Relaxed surfaces of CoFe3Sc2 (R-3m)

Miller indices refer to the conventional cell with roughly a = 5.0 Å, c = 12.1 Å. A slab's termination, or an adsorbate's site, needn't be the most stable one. Unless it was free, the lattice is the bulk crystal's, which may come from another functional.

A (10-11) slab (6 Co, 18 Fe and 12 Sc atoms, net moment 44.3 μB), relaxed in r2SCAN:
36
Lattice="4.9469 0 0 0.0987 8.6245 0 0 0 27.1172" pbc="T T F"
Fe 1.402 7.845 7.625
Sc 3.743 0.847 8.008
Sc 1.228 4.932 8.033
Fe 1.217 0.765 9.449
Fe 2.476 2.916 9.512
Co 4.949 2.911 9.504
Fe 3.717 5.035 9.503
Co 2.535 7.195 9.499
Fe 4.98 7.201 9.454
Sc 3.668 0.751 11.006
Sc 1.242 5.06 11.009
Fe 1.221 2.185 11.532
Fe 3.74 6.491 11.522
Sc 3.693 3.63 12.038
Sc 1.275 7.936 12.026
Co 2.424 1.473 13.555
Fe 4.893 1.472 13.555
Fe 1.212 3.632 13.559
Fe 2.478 5.792 13.563
Co 4.947 5.791 13.562
Fe 3.735 7.944 13.559
Sc 3.679 3.634 15.08
Sc 1.247 7.953 15.091
Fe 3.631 0.773 15.595
Fe 1.203 5.079 15.585
Sc 1.182 2.204 16.108
Sc 3.703 6.513 16.111
Co 4.836 0.069 17.618
Fe 3.654 2.229 17.615
Fe 4.895 4.348 17.605
Co 2.422 4.353 17.614
Fe 2.391 0.063 17.663
Fe 1.207 6.499 17.668
Sc 1.197 2.332 19.085
Sc 3.628 6.417 19.11
Fe 1.121 8.043 19.492

A (10-11) slab (3 Co, 9 Fe and 6 Sc atoms, net moment 22.1 μB), relaxed in r2SCAN with the first 8 atoms held:
18
Lattice="4.996 0 0 -2.498 4.2699 0 0 0 26.6071" pbc="T T F"
Sc 2.498 2.791 11.012
Fe 0 4.213 11.522
Sc 0 1.364 12.032
Co 2.498 1.347 13.559
Fe -1.249 3.482 13.559
Fe 1.249 3.482 13.559
Sc 0 1.33 15.085
Fe 2.498 2.751 15.595
Fe 0 1.481 7.632
Sc 2.498 2.826 7.987
Fe 1.257 0.656 9.48
Fe 3.739 0.656 9.48
Co 0 2.809 9.502
Sc 0 4.171 16.107
Fe 1.236 1.998 17.628
Fe 3.76 1.998 17.628
Co 2.498 4.146 17.63
Sc 0 4.124 19.052

A (0001) slab (6 Co, 18 Fe and 12 Sc atoms, net moment 43.8 μB), relaxed in r2SCAN:
36
Lattice="4.996 0 0 0 8.6534 0 0 0 26.9569" pbc="T T F"
Co 0 8.643 7.65
Sc 2.498 1.451 7.962
Sc 0 5.749 7.979
Fe 2.498 5.75 9.45
Fe 0 1.455 9.455
Fe 1.25 3.625 9.478
Fe 3.746 3.625 9.478
Fe 1.254 7.918 9.46
Fe 3.742 7.918 9.46
Sc 2.498 1.448 10.957
Sc 0 5.767 10.958
Co 0 2.89 11.474
Co 2.498 7.209 11.474
Sc 2.498 4.333 11.965
Sc 0 8.652 11.962
Fe 2.498 0 13.478
Fe 1.25 2.163 13.477
Fe 3.746 2.163 13.477
Fe 0 4.327 13.478
Fe 1.25 6.491 13.48
Fe 3.746 6.491 13.48
Sc 0 0.001 14.995
Sc 2.498 4.32 14.992
Co 2.498 1.444 15.483
Co 0 5.764 15.483
Sc 0 2.886 15.999
Sc 2.498 7.206 15.999
Fe 1.254 0.735 17.497
Fe 3.742 0.735 17.497
Fe 2.498 2.903 17.507
Fe 1.25 5.029 17.479
Fe 3.746 5.029 17.479
Fe 0 7.198 17.502
Sc 0 2.904 18.978
Sc 2.498 7.202 18.995
Co 0 0.01 19.307

A (01-12) slab (6 Co, 18 Fe and 12 Sc atoms, net moment 44.8 μB), relaxed in r2SCAN:
36
Lattice="4.996 0 0 0 9.8938 0 0 0 25.4452" pbc="T T F"
Fe 1.191 6.161 7.611
Fe 3.805 6.161 7.611
Sc 0 3.634 8.264
Sc 0 8.617 8.259
Fe 2.498 4.866 9.188
Co 2.498 7.385 9.205
Fe 2.498 9.889 9.25
Co 2.498 2.453 9.322
Sc 0 1.162 10.118
Sc 0 6.112 10.1
Fe 1.243 8.593 10.932
Fe 3.753 8.593 10.932
Fe 1.236 3.623 10.961
Fe 3.76 3.623 10.961
Sc 2.498 6.09 11.843
Sc 2.498 1.141 11.861
Fe 0 2.37 12.746
Co 0 4.848 12.723
Fe 0 7.327 12.699
Co 0 9.795 12.723
Sc 2.498 3.606 13.603
Sc 2.498 8.556 13.584
Fe 1.243 1.103 14.513
Fe 3.753 1.103 14.513
Fe 1.236 6.073 14.484
Fe 3.76 6.073 14.484
Sc 0 3.584 15.346
Sc 0 8.535 15.327
Co 2.498 7.244 16.123
Co 2.498 2.311 16.24
Fe 2.498 9.702 16.195
Fe 2.498 4.83 16.257
Sc 0 1.079 17.186
Sc 0 6.063 17.181
Fe 1.191 3.536 17.834
Fe 3.805 3.536 17.834

A (02-21) slab (10 Co, 30 Fe and 20 Sc atoms, net moment 74.7 μB), relaxed in r2SCAN:
60
Lattice="8.5398 0 0 2.9228 9.555 0 0 0 25.5467" pbc="T T F"
Co 2.972 9.552 7.718
Sc 5.666 3.458 8.181
Sc 7.113 8.305 8.172
Fe 2.128 0.635 8.618
Fe 6.441 0.64 8.577
Fe 2.944 3.028 8.62
Fe 3.658 5.388 8.619
Fe 7.786 5.46 8.588
Fe 4.328 7.849 8.615
Sc 8.593 2.595 8.715
Sc 10.038 7.381 8.706
Co 4.287 1.3 9.574
Co 5.72 6.087 9.578
Sc 8.508 0.007 10.405
Sc 9.977 4.787 10.399
Fe 6.41 1.971 10.622
Fe 7.143 4.327 10.607
Fe 3.573 6.732 10.643
Fe 7.876 6.753 10.602
Fe 8.589 9.115 10.616
Fe 2.123 1.973 10.65
Sc 4.295 3.909 10.915
Sc 5.75 8.691 10.912
Co 8.536 2.615 11.701
Co 9.992 7.391 11.7
Sc 4.256 1.309 12.513
Sc 5.719 6.088 12.51
Fe 1.404 0.877 12.773
Fe 2.142 3.27 12.775
Fe 6.406 3.266 12.777
Fe 2.866 5.654 12.773
Fe 3.589 8.038 12.772
Fe 7.866 8.043 12.77
Sc 7.092 0.444 13.034
Sc 8.552 5.221 13.036
Co 4.279 3.918 13.847
Co 5.735 8.693 13.846
Sc 8.521 2.617 14.634
Sc 9.976 7.399 14.631
Fe 5.682 2.193 14.931
Fe 2.158 4.576 14.903
Fe 6.395 4.556 14.945
Fe 7.128 6.982 14.94
Fe 3.608 9.335 14.896
Fe 7.861 9.338 14.925
Sc 2.84 1.746 15.142
Sc 4.294 6.521 15.148
Co 7.062 0.453 15.973
Co 8.551 5.221 15.969
Sc 4.233 3.927 16.841
Sc 5.678 8.713 16.831
Fe 0.681 1.118 16.929
Fe 1.404 3.46 16.932
Fe 2.073 5.921 16.927
Fe 2.787 8.28 16.927
Fe 4.907 1.113 16.97
Fe 6.485 5.848 16.958
Sc 7.159 3.003 17.375
Sc 8.605 7.851 17.366
Co 2.759 1.756 17.829

A (11-23) slab (10 Co, 30 Fe and 20 Sc atoms, net moment 73.9 μB), relaxed in r2SCAN:
60
Lattice="8.6534 0 0 -2.8845 9.464 0 0 0 25.5079" pbc="T T F"
Fe 0.044 6.498 7.601
Sc 4.194 7.7 8.136
Sc 5.723 3.008 8.171
Fe 3.65 1.039 8.568
Fe 7.884 1.047 8.627
Fe 2.154 5.78 8.591
Fe 6.55 5.796 8.564
Co 3.001 3.393 8.719
Sc 0.086 3.849 8.676
Co 1.427 8.082 8.662
Sc -1.449 8.568 8.715
Fe 5.753 0.374 9.564
Fe 4.36 5.15 9.573
Sc 1.444 1.66 10.392
Sc -0.013 6.384 10.39
Co 7.212 2.115 10.603
Fe 2.161 4.447 10.639
Fe 6.51 4.449 10.604
Co 5.77 6.833 10.612
Fe 0.699 9.194 10.638
Fe 5.05 9.17 10.588
Sc 4.346 2.517 10.888
Sc 2.892 7.245 10.896
Fe 0.001 3.794 11.688
Fe -1.455 8.535 11.69
Sc 5.779 0.355 12.49
Sc 4.334 5.087 12.49
Co 2.884 0.776 12.754
Fe 2.171 3.141 12.757
Fe 6.491 3.146 12.757
Co 1.442 5.508 12.754
Fe 0.713 7.874 12.751
Fe 5.047 7.87 12.751
Sc -0.01 1.197 13.018
Sc -1.449 5.929 13.018
Fe 4.339 2.481 13.818
Fe 2.883 7.222 13.82
Sc -0.008 3.771 14.612
Sc -1.462 8.499 14.619
Fe 2.185 1.822 14.87
Fe 6.488 1.846 14.92
Co 5.768 4.183 14.896
Fe 0.723 6.569 14.869
Fe 5.028 6.566 14.903
Co 4.326 8.901 14.905
Sc 2.897 4.632 15.118
Sc 1.44 9.356 15.115
Fe 0.015 1.178 15.943
Fe -1.476 5.866 15.935
Sc 4.334 2.448 16.793
Co 1.458 2.934 16.846
Sc 2.799 7.167 16.832
Co -0.117 7.623 16.789
Fe 2.119 0.513 16.94
Fe 6.538 0.505 16.881
Fe 0.73 5.236 16.917
Fe 4.988 5.22 16.944
Sc 5.815 8.008 17.337
Sc 7.344 3.316 17.372
Fe 2.84 4.518 17.907

A (11-20) slab (5 Co, 15 Fe and 10 Sc atoms, net moment 36 μB), relaxed in r2SCAN with the first 12 atoms held:
30
Lattice="4.9469 0 0 -0.0987 7.0301 0 0 0 26.141" pbc="T T F"
Co 0 0 11.197
Fe 2.473 0 11.197
Sc 3.671 2.634 11.197
Sc 1.178 4.396 11.197
Fe 1.212 1.758 12.446
Fe 3.636 5.273 12.446
Sc 3.7 0.881 13.695
Fe -0.049 3.515 13.695
Co 2.424 3.515 13.695
Sc 1.148 6.15 13.695
Fe 1.212 1.758 14.944
Fe 3.636 5.273 14.944
Fe 1.281 1.861 7.546
Fe 3.567 5.169 7.546
Sc 3.706 0.917 8.653
Sc 1.142 6.113 8.653
Fe -0.049 3.515 8.765
Co 2.424 3.515 8.786
Fe 1.206 1.733 9.931
Fe 3.642 5.297 9.931
Co 0 0 16.213
Fe 2.473 0 16.237
Sc 3.667 2.643 16.176
Sc 1.181 4.387 16.176
Fe 1.2 1.719 17.449
Fe 3.648 5.311 17.449
Co 2.424 3.515 18.452
Fe -0.049 3.515 18.56
Sc 3.683 1.004 18.676
Sc 1.165 6.026 18.676

A (01-15) slab (10 Co, 30 Fe and 20 Sc atoms, net moment 74.3 μB), relaxed in r2SCAN:
60
Lattice="8.6251 0 0 -2.8939 9.5638 0 0 0 25.4317" pbc="T T F"
Fe 2.112 3.249 7.611
Sc 6.425 2.026 8.159
Sc 4.995 6.661 8.176
Fe 0.666 1.535 8.582
Fe -0.036 3.886 8.603
Co 4.183 3.872 8.624
Fe -0.871 6.269 8.598
Fe -1.582 8.624 8.59
Sc 3.468 1.04 8.708
Sc 2.01 5.838 8.711
Co 2.828 8.681 8.66
Fe 6.362 4.524 9.536
Fe 4.938 9.339 9.555
Sc 2.061 3.229 10.376
Sc 0.612 8.015 10.358
Co 1.343 0.398 10.605
Fe 5.632 0.429 10.553
Fe 4.927 2.783 10.594
Co -0.107 5.195 10.616
Fe 4.189 5.195 10.599
Fe 3.469 7.549 10.558
Sc 7.787 2.359 10.868
Sc 6.337 7.136 10.877
Fe 3.482 1.048 11.667
Fe 2.031 5.839 11.668
Sc 6.329 4.525 12.443
Sc 4.876 9.307 12.448
Fe 1.31 1.695 12.715
Co 5.617 1.704 12.713
Fe 0.582 4.091 12.716
Fe -0.146 6.487 12.716
Co 4.173 6.478 12.718
Fe -0.865 8.873 12.716
Sc 3.46 3.657 12.989
Sc 2.019 8.439 12.983
Fe 7.758 2.343 13.764
Fe 6.307 7.134 13.765
Sc 3.452 1.045 14.555
Sc 2.002 5.822 14.563
Co 1.271 2.987 14.815
Fe 5.6 2.986 14.832
Fe 4.862 5.399 14.838
Co -0.18 7.784 14.826
Fe 6.32 0.633 14.874
Fe 4.157 7.753 14.878
Sc 0.552 0.167 15.074
Sc -0.897 4.953 15.055
Fe 3.428 3.658 15.896
Fe 1.957 8.406 15.876
Sc 7.779 2.344 16.721
Sc 6.321 7.141 16.723
Fe 2.035 1.913 16.834
Fe 1.2 4.296 16.829
Co 5.606 4.31 16.808
Fe -0.148 9.121 16.842
Co 4.067 9.064 16.771
Fe 0.498 6.647 16.85
Sc 4.794 1.521 17.256
Sc 3.364 6.156 17.272
Fe -0.948 4.932 17.821

A (21-31) slab (14 Co, 42 Fe and 28 Sc atoms, net moment 103.1 μB), relaxed in r2SCAN:
84
Lattice="4.9469 0 0 -0.2961 21.674 0 0 0 26.2435" pbc="T T F"
Fe 3.582 4.664 7.541
Sc 3.623 0.361 7.732
Sc 1.023 11.095 7.735
Fe 0.002 2.77 8.358
Co 2.478 2.756 8.448
Fe 1.16 8.248 8.366
Fe 2.238 13.603 8.352
Fe 3.493 19.126 8.401
Co 4.746 13.571 8.487
Sc 1.146 5.342 8.83
Sc 3.496 16.218 8.754
Fe 1.195 0.837 9.122
Fe 3.504 11.665 9.099
Sc 3.612 7.151 9.196
Sc 1.008 18.074 9.233
Fe 3.655 4.267 9.891
Co 2.313 9.684 9.866
Fe 4.78 9.684 9.859
Fe 1.018 15.134 9.855
Fe 2.183 20.554 9.907
Co 4.65 20.554 9.919
Sc 3.678 1.401 10.546
Sc 1.031 12.246 10.498
Fe 1.105 7.652 10.648
Fe 3.445 18.517 10.664
Sc 1.183 3.121 10.946
Sc 3.492 13.987 10.866
Fe 1.22 0.256 11.543
Fe 2.382 5.692 11.501
Co 4.85 5.69 11.503
Fe 3.531 11.096 11.494
Co 2.232 16.545 11.461
Fe 4.707 16.545 11.451
Sc 3.564 8.24 12.085
Sc 0.952 19.086 12.119
Fe 3.646 3.705 12.333
Fe 1.01 14.548 12.285
Sc 1.068 9.949 12.495
Sc 3.407 20.788 12.552
Fe 4.905 1.691 13.149
Fe 1.113 7.111 13.122
Fe 2.268 12.532 13.094
Co 4.74 12.535 13.093
Fe 3.439 17.948 13.122
Co 2.433 1.688 13.15
Sc 1.159 4.274 13.748
Sc 3.471 15.109 13.691
Fe 3.527 10.518 13.911
Fe 0.921 21.349 13.959
Sc 0.979 16.811 14.125
Sc 3.61 5.983 14.159
Fe 3.643 3.127 14.75
Co 2.323 8.533 14.74
Fe 4.792 8.531 14.743
Fe 1.006 13.967 14.7
Fe 2.171 19.352 14.792
Co 4.646 19.352 14.782
Sc 1.043 11.102 15.298
Sc 3.681 0.236 15.377
Fe 1.122 6.571 15.595
Fe 3.433 17.38 15.58
Sc 1.196 1.977 15.745
Sc 3.496 12.822 15.698
Co 2.228 15.343 16.325
Fe 4.694 15.342 16.336
Fe 2.394 4.539 16.385
Co 4.861 4.539 16.378
Fe 3.519 9.955 16.352
Fe 0.913 20.763 16.389
Sc 3.562 7.072 17.047
Sc 0.923 17.823 17.011
Fe 3.67 2.558 17.145
Fe 1.032 13.386 17.122
Sc 1.081 8.881 17.413
Sc 3.382 19.679 17.489
Co 2.427 0.652 17.757
Co 4.696 11.467 17.796
Fe 3.384 16.771 17.843
Fe 4.936 0.62 17.892
Fe 1.067 5.975 17.878
Fe 2.225 11.453 17.885
Sc 1.204 3.128 18.508
Sc 3.551 13.862 18.511
Fe 3.591 9.559 18.702

A (10-17) slab (14 Co, 42 Fe and 28 Sc atoms, net moment 103.6 μB), relaxed in r2SCAN:
84
Lattice="4.996 0 0 0 21.7323 0 0 0 26.1019" pbc="T T F"
Fe 2.498 2.116 7.557
Sc 0 8.466 7.693
Sc 2.498 19.352 7.681
Fe 1.268 0.14 8.336
Fe 3.728 0.14 8.336
Co 0 5.707 8.431
Fe 1.241 11.028 8.362
Fe 3.755 11.028 8.362
Co 2.498 16.571 8.445
Sc 0 2.744 8.794
Sc 2.498 13.596 8.784
Sc 2.498 4.599 9.13
Fe 2.498 9.075 9.067
Fe 0 19.934 9.058
Sc 0 15.496 9.189
Co 2.498 1.642 9.836
Co 0 12.529 9.82
Fe 1.249 7.092 9.866
Fe 3.747 7.092 9.866
Fe 1.249 17.967 9.884
Fe 3.747 17.967 9.884
Sc 0 9.625 10.454
Sc 2.498 20.474 10.474
Fe 0 5.029 10.623
Fe 2.498 15.905 10.633
Sc 2.498 11.348 10.841
Sc 0 0.468 10.865
Fe 1.253 3.053 11.435
Fe 3.743 3.053 11.435
Fe 1.245 13.925 11.399
Fe 3.751 13.925 11.399
Co 2.498 8.472 11.469
Co 0 19.333 11.489
Sc 2.498 5.604 12.042
Sc 0 16.475 12.065
Fe 2.498 1.044 12.248
Fe 0 11.908 12.239
Sc 0 7.307 12.454
Sc 2.498 18.169 12.475
Fe 1.25 9.892 13.041
Fe 3.746 9.892 13.041
Co 0 4.459 13.051
Co 2.498 15.325 13.051
Fe 1.25 20.759 13.061
Fe 3.746 20.759 13.061
Sc 0 1.612 13.648
Sc 2.498 12.482 13.627
Fe 2.498 7.875 13.854
Fe 0 18.743 13.863
Sc 0 14.176 14.037
Sc 2.498 3.315 14.059
Co 2.498 0.446 14.633
Co 0 11.318 14.612
Fe 1.253 5.866 14.666
Fe 3.743 5.866 14.666
Fe 1.245 16.726 14.702
Fe 3.751 16.726 14.702
Sc 0 8.451 15.237
Sc 2.498 19.303 15.261
Fe 0 3.89 15.478
Fe 2.498 14.746 15.469
Sc 2.498 10.177 15.628
Sc 0 21.026 15.648
Fe 1.249 1.827 16.236
Fe 3.747 1.827 16.236
Fe 1.249 12.684 16.218
Fe 3.747 12.684 16.218
Co 2.498 7.277 16.266
Co 0 18.122 16.281
Sc 0 15.155 16.913
Sc 2.498 4.32 16.972
Fe 0 10.717 17.044
Fe 2.498 21.576 17.035
Sc 0 6.175 17.308
Sc 2.498 17.055 17.318
Co 0 3.212 17.671
Co 2.498 14.08 17.657
Fe 1.241 19.623 17.739
Fe 3.755 19.623 17.739
Fe 1.268 8.778 17.766
Fe 3.728 8.778 17.766
Sc 0 0.453 18.409
Sc 2.498 11.299 18.421
Fe 2.498 6.802 18.544

A (10-14) slab (5 Co, 15 Fe and 10 Sc atoms, net moment 36.4 μB), relaxed in r2SCAN with the first 12 atoms held:
30
Lattice="4.996 0 0 0 7.0308 0 0 0 26.032" pbc="T T F"
Fe 2.498 3.377 11.162
Co 0 6.892 11.162
Fe 1.249 1.601 12.399
Fe 3.747 1.601 12.399
Sc 0 4.24 12.401
Sc 2.498 5.994 12.396
Co 2.498 3.342 13.636
Fe 0 6.857 13.636
Sc 2.498 0.69 14.875
Sc 0 2.444 14.87
Fe 1.249 5.082 14.872
Fe 3.747 5.082 14.872
Sc 0 4.22 7.511
Sc 2.498 6.138 7.481
Fe 1.25 1.679 7.577
Fe 3.746 1.679 7.577
Co 2.498 3.425 8.682
Fe 0 6.912 8.661
Sc 2.498 0.752 9.939
Sc 0 2.496 9.944
Fe 1.25 5.158 9.883
Fe 3.746 5.158 9.883
Fe 2.498 3.334 16.13
Co 0 6.801 16.128
Fe 1.242 1.517 17.288
Fe 3.754 1.517 17.288
Sc 0 4.113 17.429
Sc 2.498 5.952 17.392
Co 2.498 3.223 18.396
Fe 0 6.832 18.476

A (20-25) slab (14 Co, 42 Fe and 28 Sc atoms, net moment 103.8 μB), relaxed in r2SCAN:
84
Lattice="4.996 0 0 0 21.5971 0 0 0 26.172" pbc="T T F"
Co 0 0.169 7.64
Sc 0 4.528 7.74
Sc 2.498 15.364 7.74
Fe 1.241 2.074 8.361
Fe 3.755 2.074 8.361
Fe 0 7.417 8.416
Fe 1.257 12.863 8.368
Fe 3.739 12.863 8.368
Fe 2.498 18.225 8.375
Sc 0 10.26 8.744
Sc 2.498 21.091 8.764
Co 2.498 3.963 9.118
Co 0 14.765 9.097
Sc 2.498 8.401 9.205
Sc 0 19.258 9.187
Fe 2.498 11.319 9.833
Fe 1.246 16.727 9.843
Fe 3.75 16.727 9.843
Fe 0 0.514 9.872
Fe 1.25 5.908 9.878
Fe 3.746 5.908 9.878
Sc 0 3.364 10.517
Sc 2.498 14.151 10.485
Co 2.498 18.737 10.637
Co 0 7.915 10.663
Sc 2.498 1.647 10.908
Sc 0 12.426 10.862
Fe 1.25 9.874 11.428
Fe 3.747 9.874 11.428
Fe 2.498 4.5 11.516
Fe 0 15.299 11.474
Fe 1.249 20.679 11.472
Fe 3.747 20.679 11.472
Sc 2.498 7.322 12.082
Sc 0 18.129 12.056
Co 0 1.051 12.301
Co 2.498 11.852 12.269
Sc 0 5.626 12.504
Sc 2.498 16.428 12.467
Fe 1.248 3.041 13.104
Fe 3.748 3.041 13.104
Fe 0 8.442 13.086
Fe 1.248 13.843 13.068
Fe 3.748 13.843 13.068
Fe 2.498 19.24 13.086
Sc 2.498 0.456 13.705
Sc 0 11.258 13.668
Co 2.498 5.031 13.903
Co 0 15.832 13.871
Sc 2.498 9.561 14.09
Sc 0 20.352 14.116
Fe 0 1.584 14.698
Fe 1.25 7.01 14.744
Fe 3.747 7.01 14.744
Fe 2.498 12.384 14.656
Fe 1.249 17.802 14.7
Fe 3.747 17.802 14.7
Sc 0 4.457 15.31
Sc 2.498 15.237 15.264
Co 0 8.969 15.509
Co 2.498 19.744 15.535
Sc 2.498 2.733 15.687
Sc 0 13.52 15.655
Fe 1.246 0.156 16.329
Fe 3.75 0.156 16.329
Fe 2.498 5.565 16.339
Fe 1.25 10.976 16.294
Fe 3.746 10.976 16.294
Fe 0 16.37 16.3
Sc 2.498 8.483 16.967
Sc 0 19.223 16.985
Co 0 2.119 17.075
Co 2.498 12.921 17.054
Sc 0 6.624 17.428
Sc 2.498 17.39 17.408
Fe 1.257 4.02 17.804
Fe 3.739 4.02 17.804
Fe 0 9.467 17.756
Fe 1.241 14.81 17.811
Fe 3.755 14.81 17.811
Fe 2.498 20.256 17.797
Sc 2.498 1.52 18.432
Sc 0 12.356 18.432
Co 0 16.715 18.532

A (12-32) slab (14 Co, 42 Fe and 28 Sc atoms, net moment 103.1 μB), relaxed in r2SCAN:
84
Lattice="8.5398 0 0 -2.9228 12.891 0 0 0 25.948" pbc="T T F"
Fe 0.837 9.355 7.54
Fe 4.828 9.347 7.584
Sc 2.889 7.369 7.842
Sc 0.098 0.885 7.949
Fe 5.622 7.156 8.331
Fe 2.879 0.622 8.388
Co 2.847 10.243 8.418
Co 0.023 3.855 8.524
Sc 5.687 0.196 8.594
Sc -0.057 6.764 8.577
Fe 4.924 11.305 9.049
Fe 2.097 4.883 9.094
Fe 6.43 4.857 9.094
Fe 0.698 11.269 9.091
Sc 4.306 2.961 9.289
Sc -1.445 9.436 9.339
Fe 7.138 2.546 9.782
Co 4.277 5.809 9.815
Fe 1.387 8.996 9.825
Co -1.47 12.256 9.822
Sc 1.456 2.274 10.232
Sc 4.266 8.708 10.249
Fe 7.852 0.335 10.589
Fe 3.623 0.352 10.588
Fe 2.133 6.772 10.593
Fe 6.426 6.801 10.589
Sc 0.012 4.848 11.006
Sc 2.829 11.288 11.032
Co 5.735 1.301 11.372
Fe 2.889 4.513 11.381
Co -0.01 7.742 11.394
Fe 5.679 10.979 11.408
Sc 5.71 4.178 11.765
Sc -0.024 10.647 11.792
Fe 3.61 2.268 12.169
Fe 7.853 2.263 12.197
Fe 2.126 8.691 12.19
Fe 6.408 8.721 12.177
Sc 1.486 0.346 12.582
Sc 4.29 6.768 12.586
Fe 4.334 0.023 12.971
Co 1.461 3.236 12.974
Fe -1.411 6.448 12.977
Co 4.27 9.681 12.974
Sc 1.437 6.126 13.366
Sc 4.25 12.594 13.362
Fe -0.687 4.203 13.779
Fe 3.609 4.208 13.751
Fe 2.132 10.642 13.771
Fe -2.126 10.672 13.758
Sc 5.753 2.293 14.183
Sc 0.024 8.716 14.157
Fe 2.861 8.383 14.54
Fe 0.034 1.958 14.567
Co 5.728 5.171 14.576
Co 0.01 11.621 14.554
Sc 2.911 1.623 14.942
Sc 5.711 8.074 14.916
Fe -0.701 6.119 15.36
Fe 3.61 6.137 15.359
Fe -2.133 12.591 15.355
Fe 2.114 12.561 15.359
Sc 1.467 4.198 15.716
Sc 4.273 10.655 15.699
Co 7.185 0.663 16.133
Co 1.47 7.106 16.126
Fe -1.387 10.367 16.123
Fe 4.324 3.925 16.166
Sc 1.445 9.927 16.609
Sc 7.157 3.511 16.659
Fe 0.826 1.589 16.854
Fe 5.033 1.614 16.854
Fe -0.698 8.093 16.857
Fe 3.615 8.057 16.899
Co 2.9 2.616 17.424
Sc 5.776 6.275 17.354
Sc 0.057 12.599 17.371
Co 5.693 9.119 17.53
Fe 0.044 5.849 17.56
Fe 2.918 12.206 17.617
Sc 2.825 5.586 17.999
Sc 5.651 11.993 18.106
Fe -0.837 10.008 18.408
Fe 3.712 10.015 18.364

A (10-14) slab (10 Co, 30 Fe and 20 Sc atoms, net moment 73.3 μB), relaxed in r2SCAN:
60
Lattice="4.996 0 0 0 14.0616 0 0 0 27.2711" pbc="T T F"
Sc 0 4.237 7.543
Sc 2.498 13.062 7.526
Fe 1.252 1.65 7.613
Fe 3.744 1.65 7.613
Co 2.498 3.375 8.744
Fe 0 13.953 8.737
Fe 0 6.911 8.79
Co 2.498 10.557 8.857
Sc 2.498 7.748 9.802
Sc 0 9.651 9.775
Fe 1.252 5.125 9.891
Fe 3.744 5.125 9.891
Sc 2.498 0.732 9.977
Sc 0 2.478 9.969
Fe 1.249 12.221 9.961
Fe 3.747 12.221 9.961
Co 0 6.921 11.106
Fe 2.498 10.389 11.147
Fe 2.498 3.365 11.183
Co 0 13.922 11.218
Sc 2.498 6.011 12.345
Fe 1.25 1.594 12.443
Fe 3.746 1.594 12.443
Sc 0 4.244 12.392
Fe 1.246 8.638 12.354
Fe 3.75 8.638 12.354
Sc 0 11.263 12.408
Sc 2.498 13.011 12.449
Co 2.498 3.342 13.636
Fe 0 6.87 13.591
Co 2.498 10.373 13.636
Fe 0 13.875 13.68
Fe 1.25 5.09 14.828
Fe 3.746 5.09 14.828
Sc 2.498 7.734 14.822
Sc 2.498 0.673 14.927
Sc 0 2.439 14.879
Sc 0 9.482 14.863
Fe 1.246 12.107 14.917
Fe 3.75 12.107 14.917
Fe 2.498 3.318 16.088
Co 0 6.824 16.053
Fe 2.498 10.356 16.124
Co 0 13.824 16.165
Sc 0 4.205 17.302
Sc 2.498 5.952 17.294
Fe 1.249 8.524 17.311
Fe 3.747 8.524 17.311
Fe 1.252 1.559 17.38
Fe 3.744 1.559 17.38
Sc 0 11.094 17.496
Sc 2.498 12.997 17.47
Co 2.498 10.188 18.414
Co 2.498 3.309 18.527
Fe 0 6.792 18.535
Fe 0 13.834 18.481
Sc 0 2.446 19.728
Fe 1.252 5.034 19.658
Fe 3.744 5.034 19.658
Sc 2.498 7.684 19.745
